Relaxed structures from a DFT study of gaseous CuH(dmap); name: (1-dimethylamino-2-propoxo)hydridocopper

They can include metastable forms and fragments. An ion may have rearranged or come apart. Learned potentials proposed many of the starting structures.

The cation of CuH(dmap) (5 C, 1 Cu, 13 H, 1 N and 1 O atoms, charge +1, singlet), relaxed in ωB97X-D3(BJ):
21
pbc="F F F"
Cu -1.853 -0.087 1.331
H 0.232 1.241 2.688
O -0.035 0.617 2.001
C 0.823 0.747 0.831
C 2.286 0.675 1.231
C 0.438 -0.392 -0.11
N -1.004 -0.421 -0.47
C -1.334 -1.727 -1.082
C -1.337 0.664 -1.42
H 0.609 1.722 0.362
H 2.514 -0.286 1.716
H 2.543 1.491 1.924
H 2.928 0.785 0.344
H 1.054 -0.326 -1.025
H 0.677 -1.345 0.387
H -0.74 -1.889 -1.999
H -1.121 -2.538 -0.372
H -2.401 -1.751 -1.343
H -0.749 0.56 -2.349
H -2.405 0.616 -1.67
H -1.127 1.646 -0.974

The anion of CuH(dmap) (5 C, 1 Cu, 13 H, 1 N and 1 O atoms, charge -1, singlet), relaxed in ωB97X-D3(BJ):
21
pbc="F F F"
Cu -2.417 -0.181 0.702
H -3.235 0.462 1.831
O -1.609 -1.104 -0.764
C -0.255 -1.126 -0.957
C 0.088 -1.46 -2.42
C 0.423 0.212 -0.588
N 0.101 0.656 0.757
C 0.359 2.056 0.98
C 0.65 -0.179 1.8
H 0.246 -1.921 -0.34
H -0.343 -0.693 -3.087
H -0.366 -2.428 -2.687
H 1.179 -1.519 -2.598
H 1.53 0.143 -0.735
H 0.038 0.975 -1.286
H 1.446 2.314 0.939
H -0.165 2.656 0.22
H -0.03 2.353 1.968
H 1.767 -0.172 1.812
H 0.286 0.172 2.778
H 0.308 -1.215 1.672
